Relaxed crystal structures

DyFeGe2 (P21/m), relaxed in r2SCAN:
{"group": "P2_1/m", "cell": {"a": 4.31, "b": 4.184, "c": 8.272, "beta": 103.57}, "sites": [["Dy", "2e", 0.1398, 0.25, 0.2155], ["Fe", "2e", 0.3707, 0.25, 0.6231], ["Ge", "2e", 0.4195, 0.25, 0.9057], ["Ge", "2e", 0.8002, 0.25, 0.4996]]}

MnFeGe2 (P21), relaxed in r2SCAN:
{"group": "P2_1", "cell": {"a": 4.748, "b": 4.813, "c": 4.764, "beta": 88.47}, "sites": [["Mn", "2a", 0.1479, 0.136, 0.8864], ["Fe", "2a", 0.3665, 0.8595, 0.3792], ["Ge", "2a", 0.8416, 0.8432, 0.5933], ["Ge", "2a", 0.6597, 0.1546, 0.0999]]}

CrFeGe2 (P21), relaxed in r2SCAN:
{"group": "P2_1", "cell": {"a": 4.727, "b": 4.8, "c": 4.746, "beta": 88.75}, "sites": [["Cr", "2a", 0.1485, 0.136, 0.8802], ["Fe", "2a", 0.3662, 0.8612, 0.3819], ["Ge", "2a", 0.8427, 0.8398, 0.5969], ["Ge", "2a", 0.6601, 0.1544, 0.0954]]}

CrFeAs2 (P21/m), relaxed in r2SCAN:
{"group": "P2_1/m", "cell": {"a": 5.44, "b": 3.678, "c": 6.201, "beta": 89.87}, "sites": [["Cr", "2e", 0.0048, 0.25, 0.2235], ["Fe", "2e", 0.5033, 0.25, 0.272], ["As", "2e", 0.2344, 0.25, 0.587], ["As", "2e", 0.7095, 0.25, 0.9112]]}

CrFeNi2 (P4/mmm), relaxed in r2SCAN:
{"group": "P4/mmm", "cell": {"a": 3.591, "c": 3.542}, "sites": [["Cr", "1a", 0, 0, 0], ["Fe", "1c", 0.5, 0.5, 0], ["Ni", "2e", 0, 0.5, 0.5]]}

CrFeNi2 (Pmma), relaxed in r2SCAN:
{"group": "Pmma", "cell": {"a": 3.568, "b": 3.6, "c": 7.151}, "sites": [["Cr", "2e", 0.25, 0, 0.1265], ["Fe", "2e", 0.25, 0, 0.6287], ["Ni", "2f", 0.25, 0.5, 0.3787], ["Ni", "2f", 0.25, 0.5, 0.8721]]}

CrFeNi2 (I4/mmm), relaxed in r2SCAN:
{"group": "I4/mmm", "cell": {"a": 3.582, "c": 7.118}, "sites": [["Cr", "2a", 0, 0, 0], ["Fe", "2b", 0, 0, 0.5], ["Ni", "4d", 0, 0.5, 0.25]]}

CrFeCo2 (P4/mmm), relaxed in r2SCAN:
{"group": "P4/mmm", "cell": {"a": 3.569, "c": 3.584}, "sites": [["Cr", "1a", 0, 0, 0], ["Fe", "1c", 0.5, 0.5, 0], ["Co", "2e", 0, 0.5, 0.5]]}

CrFeNi2 (I4/mmm), relaxed in r2SCAN:
{"group": "I4/mmm", "cell": {"a": 3.58, "c": 14.257}, "sites": [["Cr", "4e", 0, 0, 0.1253], ["Fe", "4e", 0, 0, 0.3754], ["Ni", "4c", 0, 0.5, 0], ["Ni", "4d", 0, 0.5, 0.25]]}

CrFeNi2 (P42/mmc), relaxed in r2SCAN:
{"group": "P4_2/mmc", "cell": {"a": 3.544, "c": 7.266}, "sites": [["Cr", "2c", 0, 0.5, 0], ["Fe", "2e", 0, 0, 0.25], ["Ni", "2d", 0, 0.5, 0.5], ["Ni", "2f", 0.5, 0.5, 0.25]]}

CrFeNi2 (P42/mmc), relaxed in r2SCAN:
{"group": "P4_2/mmc", "cell": {"a": 3.556, "c": 14.461}, "sites": [["Cr", "4i", 0, 0.5, 0.1252], ["Fe", "2a", 0, 0, 0], ["Fe", "2e", 0, 0, 0.25], ["Ni", "4i", 0, 0.5, 0.3768], ["Ni", "2b", 0.5, 0.5, 0], ["Ni", "2f", 0.5, 0.5, 0.25]]}
